Relaxed structures: Fm-3m KCl(100) on I-42d CaGeN2(100)

6 cells of KCl(100) on 3 of CaGeN2(100), with [011] along [011]; the film is strained by +3.6% and −4.8% in the plane and +0.5% along its normal. The learned potential PET-MAD placed the film on the substrate, for up to three pairs of terminations. DFT then relaxed up to 6 Å on each side of the interface, with the rest of the substrate held and the rest of the film rigid, and the same atoms of each slab alone.

The interface (42 Ca, 36 Cl, 42 Ge, 36 K and 84 N atoms), relaxed in r2SCAN+rVV10:
240
Lattice="5.4352 7.0669 0 -10.8705 7.0669 0 0 0 50.4" pbc="T T F"
N -3.761 2.83 6.946
N 1.674 2.83 6.946
N -7.6 7.132 6.927
N -2.165 7.132 6.927
N 3.27 7.132 6.927
N -3.761 9.897 6.946
Ca -0.014 0.143 7.729
Ca -2.5 5.045 7.663
Ca 2.936 5.045 7.663
Ca -5.449 7.21 7.729
Ca -0.014 7.21 7.729
Ca -2.5 12.112 7.663
Ge -8.079 8.629 7.763
Ge -2.644 8.629 7.763
Ge 2.791 8.629 7.763
Ge -5.019 3.284 8.103
Ge 0.416 3.284 8.103
Ge -5.019 10.351 8.103
N -1.181 2.614 8.586
N -6.616 9.681 8.586
N -1.181 9.681 8.586
N -4.441 4.641 9.146
N 0.994 4.641 9.146
N -4.441 11.708 9.146
N -9.026 8.305 9.381
N -3.59 8.305 9.381
N 1.845 8.305 9.381
N -6.795 6.224 9.631
N -1.36 6.224 9.631
N 4.075 6.224 9.631
Ca -2.732 3.447 10.493
Ca -8.167 10.514 10.493
Ca -2.732 10.514 10.493
Ge -5.467 5.347 10.573
Ge -0.031 5.347 10.573
Ge -8.179 7.098 10.55
Ge -2.743 7.097 10.55
Ge 2.692 7.098 10.55
Ge -5.467 12.414 10.573
Ca -0.038 1.644 10.669
Ca -5.473 8.711 10.669
Ca -0.038 8.711 10.669
N -9.555 6.245 11.486
N -4.12 6.245 11.486
N 1.316 6.244 11.486
N -6.368 4.351 11.873
N -0.933 4.351 11.873
N -6.368 11.418 11.873
N -7.249 7.875 11.98
N -1.814 7.874 11.98
N 3.622 7.874 11.98
N -4.076 2.65 12.353
N 1.359 2.65 12.353
N -4.076 9.717 12.353
Ca 0 0 13.282
Ge -2.718 1.767 13.282
Ge -5.435 3.533 13.282
Ge 0 3.533 13.282
Ca -8.153 5.3 13.282
Ca -2.718 5.3 13.282
Ca 2.718 5.3 13.282
Ca -5.435 7.067 13.282
Ca 0 7.067 13.282
Ge -8.153 8.834 13.282
Ge -2.718 8.834 13.282
Ge -5.435 10.6 13.282
N -1.359 2.65 14.21
N -6.794 9.717 14.21
N -1.359 9.717 14.21
N -4.507 4.417 14.641
N 0.929 4.417 14.641
N -9.081 7.95 14.641
N -3.646 7.95 14.641
N 1.789 7.95 14.641
N -4.507 11.484 14.641
N -6.794 6.184 15.071
N -1.359 6.184 15.071
N 4.076 6.183 15.071
Ca 0 1.767 15.999
Ca -2.718 3.533 15.999
Ca 2.718 3.533 15.999
Ge -5.435 5.3 15.999
Ge 0 5.3 15.999
Ge -8.153 7.067 15.999
Ge -2.718 7.067 15.999
Ge 2.718 7.067 15.999
Ca -5.435 8.834 15.999
Ca 0 8.834 15.999
Ca -2.718 10.6 15.999
Ge -5.435 12.367 15.999
N -9.512 6.184 16.928
N -4.076 6.184 16.928
N 1.359 6.184 16.928
N -6.364 4.417 17.358
N -0.928 4.417 17.358
N -7.224 7.95 17.358
N -1.789 7.95 17.358
N 3.646 7.95 17.358
N -6.364 11.484 17.358
N -4.076 2.65 17.788
N 1.359 2.65 17.788
N -4.076 9.717 17.788
Ca 0 0 18.717
Ge -2.718 1.767 18.717
Ge -5.435 3.533 18.717
Ge 0 3.533 18.717
Ca -8.153 5.3 18.717
Ca -2.718 5.3 18.717
Ca 2.718 5.3 18.717
Ca -5.435 7.067 18.717
Ca 0 7.067 18.717
Ge -8.153 8.834 18.717
Ge -2.718 8.834 18.717
Ge -5.435 10.6 18.717
N -1.359 2.65 19.645
N -6.794 9.717 19.645
N -1.359 9.717 19.645
N -9.105 7.916 20.015
N -3.655 7.895 20.007
N 1.791 7.914 20.023
N 0.904 4.372 20.108
N -4.52 4.463 20.089
N -4.514 11.437 20.136
N 4.117 6.236 20.49
N -6.795 6.27 20.503
N -1.323 6.29 20.576
Ca -0.015 1.625 21.368
Ca -2.778 3.4 21.433
Ge -5.428 5.413 21.429
Ge 2.715 7.046 21.396
Ge -8.177 7.128 21.428
Ge -2.75 7.148 21.447
Ca -5.411 8.717 21.395
Ca -2.659 10.533 21.435
Ge -5.433 12.412 21.447
Ge -0.016 5.287 21.45
Ca 0.025 8.408 21.517
Ca -8.168 10.533 21.52
N 1.351 6.172 22.287
N -9.593 6.31 22.372
N -4.142 6.336 22.406
N -7.343 8.322 22.581
N -1.971 8.431 22.575
N 3.502 8.166 22.662
N -1.066 4.447 22.79
N -6.481 4.664 22.808
N -6.509 11.68 22.855
N -4.078 2.986 23.425
N 1.315 2.781 23.514
N -4.143 10.001 23.485
Ge -0.333 10.465 23.84
Ge -0.358 3.271 23.958
Ge -5.822 10.447 23.959
Ca -2.962 5.228 24.237
Ca 2.369 5.492 24.247
Ge -8.209 8.631 24.217
Ge 2.51 8.702 24.19
Ge -2.835 8.803 24.176
Ca -2.982 12.196 24.213
Ca -0.02 0.259 24.39
Ca -5.541 7.401 24.779
N -1.42 2.412 25.085
N -8.704 7.175 25.118
N -6.768 9.478 25.091
N -1.47 9.865 25.078
N -3.154 7.355 25.195
N 1.701 7.478 25.194
Ca -0.503 7.745 25.486
Cl -6.48 12.747 26.347
Cl -3.236 4.467 27.293
K 3.068 8.454 27.443
Cl -6.188 6.796 27.587
K -9.23 6.511 27.711
K -6.87 9.876 27.703
K -0.792 10.818 27.715
K -0.323 4.797 27.931
K -3.342 7.554 27.892
Cl -3.824 10.542 27.896
Cl 0.948 2.276 28.056
Cl -0.245 7.792 28.144
Cl 2.986 8.595 30.825
K -2.997 4.456 30.886
K -6.516 6.859 30.867
Cl -6.952 9.814 30.935
K -3.804 10.387 30.94
Cl -0.647 10.973 30.916
Cl -4.265 13.331 30.942
K 0.743 2.131 31.016
Cl 0.221 5.074 30.954
K 3.459 5.671 30.992
Cl -3.354 7.41 31
K -0.186 8.03 31.086
Cl 0.714 2.132 34.075
Cl -2.91 4.488 34.075
K 0.261 5.077 34.075
Cl 3.431 5.666 34.075
Cl -6.533 6.843 34.075
K -3.363 7.432 34.075
Cl -0.192 8.021 34.075
K 2.978 8.61 34.075
K -6.986 9.788 34.075
Cl -3.816 10.377 34.075
K -0.645 10.966 34.075
K -4.269 13.322 34.075
K 0.714 2.132 37.21
K -2.91 4.488 37.21
Cl 0.261 5.077 37.21
K 3.431 5.666 37.21
K -6.533 6.843 37.21
Cl -3.363 7.432 37.21
K -0.192 8.021 37.21
Cl 2.978 8.61 37.21
Cl -6.986 9.788 37.21
K -3.816 10.377 37.21
Cl -0.645 10.966 37.21
Cl -4.269 13.322 37.21
Cl 0.706 2.133 40.343
Cl -2.918 4.489 40.343
K 0.273 5.085 40.346
Cl 3.423 5.667 40.343
Cl -6.541 6.844 40.343
K -3.35 7.441 40.346
Cl -0.2 8.022 40.343
K 2.991 8.619 40.346
K -6.974 9.797 40.346
Cl -3.824 10.378 40.343
K -0.633 10.975 40.346
K -4.256 13.33 40.346
K 0.715 2.134 43.457
K -2.909 4.489 43.457
Cl 0.261 5.077 43.474
K 3.433 5.667 43.457
K -6.532 6.845 43.457
Cl -3.363 7.433 43.474
K -0.191 8.023 43.457
Cl 2.978 8.611 43.474
Cl -6.986 9.788 43.474
K -3.814 10.379 43.457
Cl -0.645 10.966 43.474
Cl -4.269 13.322 43.474

The strained slab of Fm-3m KCl(100) alone (36 Cl and 36 K atoms), relaxed in r2SCAN+rVV10:
72
Lattice="5.4352 7.0669 0 -10.8705 7.0669 0 0 0 28.8" pbc="T T F"
Cl 0.721 2.148 6.576
Cl -2.909 4.502 6.576
K 0.251 5.091 6.594
Cl 3.426 5.681 6.578
Cl -6.533 6.857 6.578
K -3.362 7.447 6.609
Cl -0.194 8.036 6.572
K 2.983 8.624 6.605
K -6.984 9.803 6.601
Cl -3.818 10.392 6.577
K -0.65 10.979 6.602
K -4.275 13.336 6.606
K 0.719 2.143 9.704
K -2.906 4.496 9.7
Cl 0.255 5.085 9.705
K 3.426 5.673 9.704
K -6.533 6.85 9.701
Cl -3.367 7.442 9.706
K -0.19 8.03 9.696
Cl 2.977 8.62 9.703
Cl -6.989 9.794 9.704
K -3.815 10.387 9.7
Cl -0.645 10.974 9.703
Cl -4.277 13.33 9.706
Cl 0.712 2.135 12.829
Cl -2.912 4.49 12.829
K 0.259 5.079 12.829
Cl 3.43 5.668 12.829
Cl -6.535 6.846 12.829
K -3.364 7.435 12.829
Cl -0.194 8.024 12.829
K 2.977 8.613 12.829
K -6.988 9.79 12.829
Cl -3.817 10.379 12.829
K -0.647 10.968 12.829
K -4.27 13.324 12.829
K 0.712 2.135 15.963
K -2.912 4.49 15.963
Cl 0.259 5.079 15.963
K 3.43 5.668 15.963
K -6.535 6.846 15.963
Cl -3.364 7.435 15.963
K -0.194 8.024 15.963
Cl 2.977 8.613 15.963
Cl -6.988 9.79 15.963
K -3.817 10.379 15.963
Cl -0.647 10.968 15.963
Cl -4.27 13.324 15.963
Cl 0.704 2.136 19.097
Cl -2.92 4.491 19.097
K 0.272 5.088 19.099
Cl 3.422 5.669 19.097
Cl -6.543 6.847 19.097
K -3.352 7.444 19.099
Cl -0.202 8.025 19.097
K 2.989 8.621 19.099
K -6.975 9.799 19.099
Cl -3.825 10.38 19.097
K -0.634 10.977 19.099
K -4.258 13.333 19.099
K 0.713 2.136 22.211
K -2.91 4.492 22.211
Cl 0.259 5.079 22.228
K 3.431 5.67 22.211
K -6.534 6.848 22.211
Cl -3.365 7.435 22.228
K -0.193 8.025 22.211
Cl 2.977 8.613 22.228
Cl -6.988 9.791 22.228
K -3.816 10.381 22.211
Cl -0.647 10.969 22.228
Cl -4.27 13.324 22.228
